Relaxed structures: RbKI2O6

In RbKI2O6, every K atom was replaced by Na, Ag or Cs. Each began in the structure of RbKI2O6, and the atoms and the lattice relaxed within its symmetry.

RbKI2O6 (Pm), relaxed in PBEsol (our DFT code):
{"group": "Pm", "cell": {"a": 4.423, "b": 6.251, "c": 6.345, "beta": 90.46}, "sites": [["I", "1a", 0.5242, 0, 0.5073], ["I", "1b", 0.4817, 0.5, 0.0093], ["K", "1b", 0.9994, 0.5, 0.5116], ["O", "1a", 0.9364, 0, 0.4747], ["O", "1b", 0.0701, 0.5, 0.9676], ["O", "2c", 0.4963, 0.2248, 0.6925], ["O", "2c", 0.509, 0.2772, 0.1963], ["Rb", "1a", 0.0045, 0, 0.9972]]}

RbKI2O6 (Pm), relaxed in optB86b-vdW (VASP):
{"group": "Pm", "cell": {"a": 4.429, "b": 6.266, "c": 6.348, "beta": 90.33}, "sites": [["I", "1a", 0.5253, 0, 0.5076], ["I", "1b", 0.4806, 0.5, 0.0095], ["K", "1b", 0.0016, 0.5, 0.5053], ["O", "1a", 0.9393, 0, 0.4744], ["O", "1b", 0.0673, 0.5, 0.9685], ["O", "2c", 0.4988, 0.2253, 0.6942], ["O", "2c", 0.506, 0.2772, 0.1985], ["Rb", "1a", 0.0036, 0, 0.9947]]}

RbKI2O6 (Pm), relaxed in vdW-DF3-opt2 (Quantum ESPRESSO):
{"group": "Pm", "cell": {"a": 4.43, "b": 6.26, "c": 6.36, "beta": 90.33}, "sites": [["I", "1a", 0.5256, 0, 0.5074], ["I", "1b", 0.4803, 0.5, 0.0094], ["K", "1b", 0.0024, 0.5, 0.5081], ["O", "1a", 0.9407, 0, 0.4735], ["O", "1b", 0.0661, 0.5, 0.9666], ["O", "2c", 0.4997, 0.2263, 0.6941], ["O", "2c", 0.5046, 0.2762, 0.1983], ["Rb", "1a", 0.0031, 0, 0.9955]]}

RbKI2O6 (Pm), relaxed in HSE06 (VASP):
{"group": "Pm", "cell": {"a": 4.503, "b": 6.355, "c": 6.463, "beta": 90.74}, "sites": [["I", "1a", 0.5237, 0, 0.5097], ["I", "1b", 0.4826, 0.5, 0.012], ["K", "1b", 0.9947, 0.5, 0.52], ["O", "1a", 0.9201, 0, 0.4781], ["O", "1b", 0.0867, 0.5, 0.9695], ["O", "2c", 0.4934, 0.2175, 0.6865], ["O", "2c", 0.5133, 0.284, 0.1903], ["Rb", "1a", 0.0057, 0, 0.0027]]}

RbNaI2O6 (Pm), unstable to distortion according to a learned potential, relaxed in HSE06 (VASP):
{"group": "Pm", "cell": {"a": 4.579, "b": 6.254, "c": 6.601, "beta": 95.78}, "sites": [["I", "1a", 0.5473, 0, 0.5049], ["I", "1b", 0.4782, 0.5, 0.006], ["Na", "1b", 0.8728, 0.5, 0.592], ["O", "1a", 0.9302, 0, 0.4691], ["O", "1b", 0.0881, 0.5, 0.9349], ["O", "2c", 0.5119, 0.2794, 0.1801], ["O", "2c", 0.5483, 0.2217, 0.6794], ["Rb", "1a", 0.9901, 0, 0.0196]]}

RbNaI2O6 (Pm), unstable to distortion according to a learned potential, relaxed in LDA (CP2K):
{"group": "Pm", "cell": {"a": 4.296, "b": 6.014, "c": 6.315, "beta": 91.88}, "sites": [["I", "1a", 0.5224, 0, 0.4968], ["I", "1b", 0.4879, 0.5, 0.0022], ["Na", "1b", 0.9601, 0.5, 0.574], ["O", "1a", 0.963, 0, 0.4711], ["O", "1b", 0.0469, 0.5, 0.9467], ["O", "2c", 0.5111, 0.2448, 0.6882], ["O", "2c", 0.5115, 0.2589, 0.1935], ["Rb", "1a", 0.0014, 0, 0.9911]]}

RbAgI2O6 (Pm), unstable to distortion according to a learned potential, relaxed in r2SCAN (our DFT code):
{"group": "Pm", "cell": {"a": 4.534, "b": 6.184, "c": 6.603, "beta": 94.45}, "sites": [["Ag", "1b", 0.8908, 0.5, 0.5948], ["I", "1a", 0.5413, 0, 0.5014], ["I", "1b", 0.4824, 0.5, 0.0074], ["O", "1a", 0.9337, 0, 0.4683], ["O", "1b", 0.0821, 0.5, 0.9439], ["O", "2c", 0.5139, 0.273, 0.1804], ["O", "2c", 0.5365, 0.226, 0.68], ["Rb", "1a", 0.9957, 0, 0.0089]]}

RbAgI2O6 (Pm), unstable to distortion according to a learned potential, relaxed in HSE06 (VASP):
{"group": "Pm", "cell": {"a": 4.602, "b": 6.27, "c": 6.679, "beta": 94.7}, "sites": [["Ag", "1b", 0.8776, 0.5, 0.6009], ["I", "1a", 0.5514, 0, 0.5025], ["I", "1b", 0.4759, 0.5, 0.0084], ["O", "1a", 0.9305, 0, 0.4616], ["O", "1b", 0.0867, 0.5, 0.9433], ["O", "2c", 0.5073, 0.2777, 0.1767], ["O", "2c", 0.5507, 0.2194, 0.6779], ["Rb", "1a", 0.9889, 0, 0.0195]]}

RbCsI2O6 (Pm), relaxed in PBEsol (our DFT code):
{"group": "Pm", "cell": {"a": 4.524, "b": 6.435, "c": 6.465, "beta": 90.47}, "sites": [["Cs", "1b", 0.0002, 0.5, 0.4942], ["I", "1a", 0.4755, 0, 0.5141], ["I", "1b", 0.5194, 0.5, 0.0105], ["O", "1a", 0.0743, 0, 0.4731], ["O", "1b", 0.9212, 0.5, 0.9776], ["O", "2c", 0.4873, 0.2807, 0.1897], ["O", "2c", 0.5072, 0.2158, 0.6969], ["Rb", "1a", 0.9934, 0, 0.0026]]}

RbCsI2O6 (Pm), relaxed in optB86b-vdW (VASP):
{"group": "Pm", "cell": {"a": 4.534, "b": 6.445, "c": 6.477, "beta": 90.41}, "sites": [["Cs", "1b", 0.9992, 0.5, 0.4932], ["I", "1a", 0.4748, 0, 0.5139], ["I", "1b", 0.5202, 0.5, 0.0103], ["O", "1a", 0.0721, 0, 0.4733], ["O", "1b", 0.9235, 0.5, 0.9775], ["O", "2c", 0.4893, 0.2798, 0.1904], ["O", "2c", 0.505, 0.216, 0.6984], ["Rb", "1a", 0.9947, 0, 0.9996]]}

RbCsI2O6 (Pm), relaxed in vdW-DF3-opt2 (Quantum ESPRESSO):
{"group": "Pm", "cell": {"a": 4.535, "b": 6.446, "c": 6.485, "beta": 90.4}, "sites": [["Cs", "1b", 0.9991, 0.5, 0.4935], ["I", "1a", 0.4748, 0, 0.5138], ["I", "1b", 0.5202, 0.5, 0.0103], ["O", "1a", 0.0711, 0, 0.4723], ["O", "1b", 0.9246, 0.5, 0.9768], ["O", "2c", 0.4896, 0.2791, 0.1907], ["O", "2c", 0.5046, 0.2168, 0.6985], ["Rb", "1a", 0.9948, 0, 0.0004]]}

RbCsI2O6 (Pm), relaxed in r2SCAN (our DFT code):
{"group": "Pm", "cell": {"a": 4.6, "b": 6.537, "c": 6.547, "beta": 90.65}, "sites": [["Cs", "1b", 0.0015, 0.5, 0.496], ["I", "1a", 0.4771, 0, 0.5159], ["I", "1b", 0.5177, 0.5, 0.0116], ["O", "1a", 0.086, 0, 0.4759], ["O", "1b", 0.9093, 0.5, 0.9808], ["O", "2c", 0.4833, 0.2857, 0.1863], ["O", "2c", 0.5118, 0.211, 0.6942], ["Rb", "1a", 0.9912, 0, 0.0042]]}

RbCsI2O6 (Pm), relaxed in LDA (CP2K):
{"group": "Pm", "cell": {"a": 4.419, "b": 6.303, "c": 6.326, "beta": 90.35}, "sites": [["Cs", "1b", 0.9993, 0.5, 0.4907], ["I", "1a", 0.4776, 0, 0.509], ["I", "1b", 0.517, 0.5, 0.0066], ["O", "1a", 0.0524, 0, 0.4678], ["O", "1b", 0.943, 0.5, 0.9732], ["O", "2c", 0.4888, 0.2687, 0.1963], ["O", "2c", 0.5059, 0.2261, 0.704], ["Rb", "1a", 0.9943, 0, 0.9975]]}

RbAgI2O6 (Pm), held on the lattice of RbKI2O6, relaxed in PBEsol (our DFT code):
{"group": "Pm", "cell": {"a": 4.423, "b": 6.251, "c": 6.345, "beta": 90.45}, "sites": [["Ag", "1b", 0.8854, 0.5, 0.5956], ["I", "1a", 0.5483, 0, 0.4957], ["I", "1b", 0.4805, 0.5, 0.0096], ["O", "1a", 0.9555, 0, 0.4514], ["O", "1b", 0.0698, 0.5, 0.9487], ["O", "2c", 0.4994, 0.273, 0.1901], ["O", "2c", 0.5394, 0.224, 0.6865], ["Rb", "1a", 0.01, 0, 0.9912]]}

RbAgI2O6 (Pm), held on the lattice of RbKI2O6, relaxed in r2SCAN (our DFT code):
{"group": "Pm", "cell": {"a": 4.487, "b": 6.335, "c": 6.418, "beta": 90.82}, "sites": [["Ag", "1b", 0.8866, 0.5, 0.5893], ["I", "1a", 0.5506, 0, 0.5005], ["I", "1b", 0.4776, 0.5, 0.0109], ["O", "1a", 0.947, 0, 0.4538], ["O", "1b", 0.0787, 0.5, 0.9457], ["O", "2c", 0.4957, 0.2786, 0.1887], ["O", "2c", 0.5429, 0.2196, 0.6859], ["Rb", "1a", 0.0093, 0, 0.9961]]}

RbAgI2O6 (Pm), held on the lattice of RbKI2O6, relaxed in HSE06 (VASP):
{"group": "Pm", "cell": {"a": 4.502, "b": 6.355, "c": 6.464, "beta": 90.68}, "sites": [["Ag", "1b", 0.8855, 0.5, 0.5948], ["I", "1a", 0.5528, 0, 0.5008], ["I", "1b", 0.476, 0.5, 0.0116], ["O", "1a", 0.9431, 0, 0.4523], ["O", "1b", 0.0828, 0.5, 0.9487], ["O", "2c", 0.4949, 0.281, 0.1854], ["O", "2c", 0.5446, 0.2164, 0.6828], ["Rb", "1a", 0.0078, 0, 0.0008]]}

RbAgI2O6 (Pm), held on the lattice of RbKI2O6, relaxed in LDA (CP2K):
{"group": "Pm", "cell": {"a": 4.32, "b": 6.131, "c": 6.206, "beta": 90.33}, "sites": [["Ag", "1b", 0.9134, 0.5, 0.5826], ["I", "1a", 0.5341, 0, 0.4926], ["I", "1b", 0.4858, 0.5, 0.0064], ["O", "1a", 0.9699, 0, 0.4559], ["O", "1b", 0.0478, 0.5, 0.9471], ["O", "2c", 0.5026, 0.2595, 0.1958], ["O", "2c", 0.5319, 0.2395, 0.6917], ["Rb", "1a", 0.007, 0, 0.9858]]}
